Relaxed structures from a DFT study of gaseous Ta(NtBu)(NEt2)2; name: (tert-butylimido)bis(diethylamido)tantalum

They can include metastable forms and fragments. An ion may have rearranged or come apart. Learned potentials proposed many of the starting structures.

The neutral form of Ta(NtBu)(NEt2)2 (12 C, 29 H, 3 N and 1 Ta atoms, doublet), relaxed in ωB97X-D3(BJ):
45
pbc="F F F"
Ta 0.48 0.235 -0.252
C -0.768 -2.954 1.772
C 0.541 -2.158 1.889
C 0.642 -1.53 3.288
C 1.741 -3.087 1.651
N 0.542 -1.116 0.895
H -0.811 -3.76 2.523
H -0.853 -3.405 0.771
H -1.633 -2.289 1.922
H 0.664 -2.304 4.073
H -0.222 -0.873 3.475
H 1.559 -0.926 3.368
H 2.68 -2.514 1.702
H 1.675 -3.549 0.654
H 1.778 -3.89 2.406
C 0.767 -2.685 -2.216
C 0.602 -1.41 -3.028
N 0.569 -0.227 -2.189
C 0.613 1.038 -2.916
C -0.626 1.347 -3.756
H 1.702 -2.659 -1.637
H -0.06 -2.801 -1.5
H 0.785 -3.564 -2.879
H -0.322 -1.478 -3.633
H 1.438 -1.316 -3.75
H 0.757 1.863 -2.181
H 1.52 1.08 -3.549
H -0.558 2.352 -4.202
H -1.537 1.298 -3.139
H -0.738 0.624 -4.578
C -1.953 1.492 2.41
C -0.57 1.988 1.991
N -0.34 1.881 0.545
C -0.885 3.006 -0.213
C 0.051 4.214 -0.258
H -2.06 0.427 2.153
H -2.755 2.048 1.899
H -2.101 1.607 3.497
H -0.428 3.036 2.312
H 0.199 1.402 2.516
H -1.861 3.304 0.212
H -1.109 2.681 -1.243
H -0.411 5.054 -0.802
H 0.299 4.562 0.757
H 0.997 3.953 -0.758

The cation of Ta(NtBu)(NEt2)2 (12 C, 29 H, 3 N and 1 Ta atoms, charge +1, singlet), relaxed in ωB97X-D3(BJ):
45
pbc="F F F"
Ta 0.067 0.156 1.041
C -0.495 3.313 -1.433
C -0.642 1.794 -1.597
C 0.249 1.29 -2.74
C -2.107 1.416 -1.854
N -0.203 1.16 -0.368
H -1.118 3.677 -0.601
H -0.812 3.831 -2.351
H 0.553 3.58 -1.228
H 0.163 0.198 -2.847
H 1.303 1.546 -2.553
H -0.053 1.753 -3.691
H -2.472 1.883 -2.781
H -2.748 1.762 -1.026
H -2.213 0.325 -1.952
C 3.643 0.688 -0.379
C 2.728 -0.53 -0.412
N 1.823 -0.578 0.741
C 2.383 -1.179 1.958
C 1.511 -0.829 3.167
H 4.269 0.707 0.527
H 4.318 0.685 -1.249
H 3.047 1.614 -0.409
H 3.317 -1.463 -0.434
H 2.113 -0.515 -1.321
H 3.399 -0.785 2.122
H 2.464 -2.274 1.853
H 1.407 0.275 3.285
H 1.964 -1.166 4.109
H 0.516 -1.311 3.126
C -1.526 -2.619 -1.175
C -1.113 -2.67 0.293
N -1.151 -1.371 0.954
C -2.473 -0.813 1.255
C -2.321 0.442 2.13
H -1.467 -3.622 -1.624
H -0.861 -1.948 -1.74
H -2.561 -2.263 -1.297
H -1.763 -3.367 0.852
H -0.085 -3.054 0.379
H -3.049 -1.557 1.832
H -3.049 -0.57 0.346
H -1.801 0.219 3.081
H -1.855 1.309 1.597
H -3.299 0.859 2.411

The anion of Ta(NtBu)(NEt2)2 (12 C, 29 H, 3 N and 1 Ta atoms, charge -1, singlet), relaxed in ωB97X-D3(BJ):
45
pbc="F F F"
Ta 0.226 0.148 -0.257
C -0.824 -3.114 1.849
C 0.442 -2.238 1.895
C 0.574 -1.612 3.298
C 1.679 -3.116 1.621
N 0.348 -1.207 0.913
H -0.792 -3.923 2.604
H -0.929 -3.564 0.849
H -1.713 -2.49 2.028
H 0.66 -2.381 4.088
H -0.307 -0.985 3.511
H 1.466 -0.966 3.33
H 2.581 -2.484 1.609
H 1.588 -3.595 0.634
H 1.8 -3.904 2.387
C 0.863 -2.648 -2.258
C 0.709 -1.371 -3.073
N 0.547 -0.209 -2.233
C 0.628 1.053 -2.942
C -0.549 1.354 -3.879
H 1.743 -2.577 -1.602
H -0.012 -2.794 -1.606
H 0.972 -3.525 -2.92
H -0.151 -1.492 -3.766
H 1.604 -1.242 -3.722
H 0.706 1.871 -2.196
H 1.579 1.117 -3.514
H -0.443 2.353 -4.338
H -1.498 1.318 -3.321
H -0.612 0.615 -4.693
C -1.84 1.696 2.619
C -0.48 2.076 2.023
N -0.41 1.893 0.582
C -0.983 2.981 -0.187
C -0.053 4.19 -0.344
H -2.048 0.637 2.399
H -2.656 2.297 2.185
H -1.852 1.845 3.714
H -0.234 3.122 2.3
H 0.298 1.451 2.489
H -1.943 3.317 0.258
H -1.257 2.608 -1.191
H -0.537 4.997 -0.923
H 0.234 4.602 0.638
H 0.875 3.893 -0.857
